Relaxed structures: Cc Cu2GeS3(010) on Immm LiC(011)

1 cell of Cu2GeS3(010) on 3 of LiC(011), with [001] along [31-1]; the film is strained by +2.9% and −3.5% in the plane and −0.4% along its normal. The learned potential PET-MAD placed the film on the substrate, for up to three pairs of terminations. DFT then relaxed up to 6 Å on each side of the interface, with the rest of the substrate held and the rest of the film rigid, and the same atoms of each slab alone.

The interface (36 C, 16 Cu, 8 Ge, 36 Li and 24 S atoms), relaxed in r2SCAN+rVV10:
120
Lattice="-5.3727 -3.5901 0 5.3727 -3.5901 0 0 0 56" pbc="T T F"
Li -0.001 -5.929 6.977
Li -1.791 -2.339 6.977
Li 1.79 -2.339 6.977
C -3.583 -3.839 7.357
C -0.001 -3.839 7.357
C 3.58 -3.839 7.357
C -3.581 -2.957 8.239
C 0.001 -2.957 8.239
C 3.583 -2.957 8.239
Li -1.788 -4.415 8.719
Li 1.794 -4.415 8.719
Li 0.003 -0.825 8.719
Li -3.584 -2.72 10.431
Li -0.002 -2.72 10.431
Li 3.58 -2.72 10.431
C -1.795 -4.161 10.91
C 1.787 -4.161 10.91
C -0.004 -0.571 10.91
C 0 -6.912 11.834
C -1.791 -3.322 11.834
C 1.791 -3.322 11.834
Li -3.582 -4.774 12.3
Li 0 -4.774 12.3
Li 3.582 -4.774 12.3
Li 0 -6.665 14.009
Li -1.791 -3.075 14.009
Li 1.791 -3.075 14.009
C -3.582 -4.527 14.476
C 0 -4.527 14.476
C 3.582 -4.527 14.476
C -3.582 -3.688 15.405
C 0 -3.688 15.405
C 3.582 -3.688 15.405
Li -1.791 -5.139 15.872
Li 1.791 -5.139 15.872
Li 0 -1.549 15.872
Li -3.582 -3.441 17.58
Li 0 -3.441 17.58
Li 3.582 -3.441 17.58
C -1.791 -4.892 18.047
C 1.791 -4.892 18.047
C 0 -1.302 18.047
C -1.791 -4.053 18.976
C 1.791 -4.053 18.976
C 0 -0.463 18.976
Li 0 -5.504 19.443
Li -1.791 -1.914 19.443
Li 1.791 -1.914 19.443
Li -1.791 -3.806 21.152
Li 1.791 -3.806 21.152
Li 0 -0.216 21.152
C 0 -5.257 21.619
C -1.791 -1.667 21.619
C 1.791 -1.667 21.619
C -0.058 -4.404 22.525
C 3.571 -4.397 22.527
C -3.508 -4.429 22.557
Li -1.821 -5.892 23.042
Li 1.757 -5.831 23.028
Li 0.037 -2.281 23.037
Li -0.157 -4.484 24.632
Li 3.606 -4.409 24.689
Li -3.325 -4.114 24.828
C 1.787 -5.493 25.192
C -0.038 -2.511 25.195
C 0.146 -1.29 25.357
C -1.841 -5.696 25.586
Li 1.549 -3.458 26.193
Li 0.149 -6.585 26.329
C 2.291 -5.559 26.346
C -2.251 -5.521 26.753
Li -0.828 -2.102 27.279
Cu 2.085 -5.518 28.252
S 0.758 -3.604 28.432
S -4.695 -3.778 28.5
Ge 2.142 -1.857 28.492
S -1.882 -5.447 30.221
S -2.052 -1.897 30.201
Cu 4.747 -3.738 30.348
Cu -0.576 -3.608 30.27
Ge 2.061 -5.361 32.032
Cu 2.151 -1.908 32.043
S -4.618 -3.699 32.128
S 0.701 -3.64 32.122
S -1.95 -1.888 33.941
S -2.002 -5.477 33.956
Cu -0.582 -3.713 33.96
Ge 4.763 -3.582 33.996
Cu 2.076 -5.485 35.788
S -4.676 -3.687 35.773
S 0.688 -3.686 35.835
Cu 2.08 -1.901 35.818
Cu 4.789 -3.716 37.641
Ge -0.612 -3.582 37.614
S -2.003 -1.886 37.648
S -1.95 -5.482 37.666
Cu 2.104 -5.509 39.524
S -4.688 -3.682 39.52
S 0.736 -3.683 39.505
Ge 2.077 -1.787 39.56
S -1.989 -5.482 41.337
Cu -0.61 -3.69 41.351
Cu 4.766 -3.696 41.382
S -1.998 -1.891 41.399
Ge 2.074 -5.377 43.178
S -4.636 -3.687 43.23
S 0.683 -3.681 43.212
Cu 2.103 -1.921 43.205
S -2.016 -5.485 45.09
Cu -0.587 -3.719 45.088
Ge 4.778 -3.578 45.122
S -1.956 -1.88 45.076
S -4.646 -3.694 46.882
Cu 2.118 -5.452 46.976
S 0.677 -3.663 46.996
Cu 2.168 -1.913 47.044
Cu 4.329 -3.678 48.206
Ge -1.043 -3.691 48.342
S -2.066 -1.901 48.948
S -2.029 -5.471 49.027

The strained slab of Cc Cu2GeS3(010) alone (16 Cu, 8 Ge and 24 S atoms), relaxed in r2SCAN+rVV10:
48
Lattice="-5.3727 -3.5901 0 5.3727 -3.5901 0 0 0 34.56" pbc="T T F"
S 0.641 -3.688 6.825
S -4.782 -3.694 6.926
Cu 1.617 -5.478 7.64
Ge 1.596 -1.903 7.572
Cu -0.522 -3.675 8.793
S -2.01 -5.446 8.868
Cu 4.77 -3.671 8.881
S -1.989 -1.901 8.982
Ge 2.072 -5.366 10.749
S -4.658 -3.676 10.79
S 0.651 -3.683 10.772
Cu 2.09 -1.923 10.762
S -1.966 -1.888 12.637
S -2.018 -5.478 12.652
Cu -0.598 -3.714 12.655
Ge 4.747 -3.583 12.692
Cu 2.06 -5.485 14.483
S -4.692 -3.688 14.468
S 0.672 -3.687 14.531
Cu 2.064 -1.902 14.513
Cu 4.773 -3.716 16.337
Ge -0.628 -3.583 16.309
S -2.019 -1.887 16.343
S -1.966 -5.483 16.362
Cu 2.088 -5.509 18.219
S -4.705 -3.683 18.216
S 0.72 -3.684 18.201
Ge 2.061 -1.788 18.256
S -2.006 -5.482 20.032
Cu -0.626 -3.69 20.047
Cu 4.75 -3.697 20.077
S -2.014 -1.891 20.095
Ge 2.058 -5.378 21.873
S -4.652 -3.688 21.926
S 0.667 -3.682 21.907
Cu 2.087 -1.921 21.901
S -2.032 -5.485 23.786
Cu -0.603 -3.72 23.784
Ge 4.762 -3.578 23.817
S -1.972 -1.881 23.771
S -4.662 -3.695 25.577
Cu 2.101 -5.453 25.671
S 0.66 -3.663 25.692
Cu 2.152 -1.914 25.74
Cu 4.313 -3.678 26.902
Ge -1.059 -3.692 27.038
S -2.082 -1.901 27.644
S -2.045 -5.472 27.723
